Relaxed structures: Zn0.6875Cd0.3125Se/Zn0.5625Mg0.4375S0.3125Se0.6875 on Zn0.875Cd0.125Se(001)

Each layer is strained to the substrate's lattice, and an alloy is one quasirandom cell.

Bulk Zn0.6875Cd0.3125Se, strained in its (001) plane (5 Cd, 16 Se and 11 Zn atoms), relaxed in r2SCAN+rVV10:
32
Lattice="8.0695 0 0 0 8.0695 0 0 0 11.8068" pbc="T T T"
Zn 0.022 0.024 0.843
Cd 4.028 0.029 0.834
Zn 0.018 4.007 0.841
Zn 4.014 4.006 0.834
Se 6.05 4.019 2.245
Se 6.169 0.006 2.33
Se 2.018 4.03 2.272
Se 1.91 0 2.352
Zn 1.984 2.03 3.691
Zn 6.086 2.031 3.687
Zn 1.985 6.036 3.695
Zn 6.089 6.034 3.693
Se 4.032 1.928 5.009
Se 4.026 6.152 5.032
Se 0.003 2.034 5.123
Se 0.015 6.034 5.153
Zn 0.023 0.02 6.532
Zn 4.008 0.024 6.53
Zn 0.024 4.014 6.541
Cd 3.994 4.028 6.558
Se 6.049 0.004 7.886
Se 2.015 0.106 7.997
Se 6.165 4.037 7.988
Se 1.889 3.926 8.101
Zn 1.976 1.998 9.597
Cd 6.095 1.995 9.603
Cd 1.971 6.076 9.582
Cd 6.103 6.081 9.592
Se 3.929 2.12 11.07
Se 0.105 1.999 11.205
Se 4.037 5.944 11.177
Se 0.003 6.062 11.314

Bulk Zn0.5625Mg0.4375S0.3125Se0.6875, strained in its (001) plane (7 Mg, 5 S, 11 Se and 9 Zn atoms), relaxed in r2SCAN+rVV10:
32
Lattice="8.0695 0 0 0 8.0695 0 0 0 11.2991" pbc="T T T"
Mg 0.005 4.131 0.721
Mg 3.989 4.041 0.808
Zn 8.047 8.001 0.783
Mg 4.081 8.057 0.866
S 1.934 8.01 2.106
S 6.16 0 2.19
S 1.971 4.094 2.176
Se 6.07 4.021 2.253
Mg 1.903 1.998 3.481
Zn 1.979 6.079 3.454
Zn 6.088 6.13 3.51
Zn 6.144 1.928 3.561
Se 4.03 6.115 4.826
Se 4.075 1.939 4.861
Se 0.003 6.05 4.923
S 8.011 2 4.964
Zn 8.04 0.042 6.271
Mg 4.088 4.037 6.303
Zn 8.036 3.968 6.271
Zn 4.063 8.048 6.311
Se 2.004 0.007 7.622
Se 1.955 4.058 7.683
Se 6.068 8.059 7.747
Se 6.139 4.036 7.828
Mg 2.015 2.012 9.152
Zn 6.089 1.986 9.197
Mg 1.917 6.1 9.199
Zn 6.13 6.079 9.22
Se 4.089 1.997 10.61
Se 4.079 6.066 10.578
S 8.005 6.143 10.638
Se 8.043 1.948 10.672

A superlattice of the two layers (6 Cd, 11 Mg, 9 S, 39 Se and 31 Zn atoms), relaxed in r2SCAN:
96
Lattice="8.0695 0 0 0 8.0695 0 0 0 34.6581" pbc="T T T"
Zn 8.054 0.041 0.723
Zn 8.043 3.988 0.734
Zn 4.044 4.03 0.756
Cd 4.027 8.059 0.802
Se 2.004 4.03 2.161
Se 6.052 4.05 2.199
Se 1.872 0.006 2.26
Se 6.175 8.061 2.279
Zn 1.982 2.039 3.61
Zn 6.084 2.035 3.619
Zn 1.97 6.035 3.609
Zn 6.091 6.042 3.672
Se 4.026 1.935 4.953
Se 4.006 6.156 4.981
Se 0.006 2.039 5.071
Se 0.026 6.037 5.117
Zn 0.027 0.027 6.501
Zn 4.005 0.029 6.496
Zn 0.024 4.015 6.513
Cd 3.989 4.033 6.526
Se 6.049 0.009 7.864
Se 2.016 0.115 7.982
Se 6.162 4.046 7.966
Se 1.887 3.936 8.086
Zn 1.977 2.009 9.595
Cd 6.099 2.002 9.593
Cd 1.972 6.087 9.583
Cd 6.108 6.088 9.59
Se 3.932 2.135 11.07
Se 0.106 2 11.213
Se 4.039 5.945 11.187
Se 0.005 6.071 11.331
Cd 4.032 0.04 12.641
Zn 0.024 0.03 12.688
Zn 0.025 4.009 12.67
Zn 4.01 4.01 12.672
Se 2.013 4.032 14.125
Se 6.058 4.008 14.075
Se 1.933 0.014 14.194
Se 6.154 0.026 14.171
Zn 6.078 6.033 15.505
Zn 1.994 2.028 15.566
Zn 6.079 2.039 15.565
Zn 2 6.053 15.55
Se 4.032 2.01 16.937
Se 4.05 6.062 16.907
Se 0.007 1.985 17.011
Se 8.061 6.089 16.968
Mg 3.979 4.046 18.458
Mg 0.06 4.058 18.482
Mg 4.047 8.061 18.495
Zn 8.064 8.051 18.456
S 6.139 0.017 19.842
S 1.942 8.019 19.807
Se 6.057 4.015 19.928
S 2.019 4.077 19.916
Mg 1.93 1.981 21.218
Zn 1.986 6.084 21.168
Zn 6.086 6.139 21.176
Zn 6.135 1.929 21.261
Se 4.043 6.123 22.539
Se 4.089 1.946 22.603
Se 8.062 6.052 22.622
S 8.012 1.998 22.671
Zn 8.039 0.039 23.993
Zn 8.036 3.966 23.995
Mg 4.084 4.052 24.037
Zn 4.067 8.048 24.045
Se 1.952 4.043 25.427
Se 2.002 8.061 25.355
Se 6.072 8.061 25.484
Se 6.138 4.038 25.563
Mg 2.006 1.985 26.898
Zn 6.081 1.986 26.945
Mg 1.929 6.089 26.944
Zn 6.137 6.082 26.962
Se 4.086 6.068 28.333
Se 8.037 1.923 28.421
Se 4.08 1.986 28.367
S 8.015 6.144 28.39
Mg 0.021 4.112 29.745
Mg 4.01 4.039 29.857
Mg 4.071 8.047 29.937
Zn 8.037 7.99 29.87
S 1.97 4.073 31.196
S 1.935 8 31.201
Se 6.101 4.012 31.292
S 6.14 8.059 31.3
Zn 1.971 6.029 32.508
Mg 1.885 2.013 32.553
Zn 6.086 6.085 32.605
Zn 6.153 1.95 32.656
Se 4.056 2.092 33.916
Se 4.007 5.965 33.896
Se 0.016 6.051 34.019
S 8.021 2.007 34.075
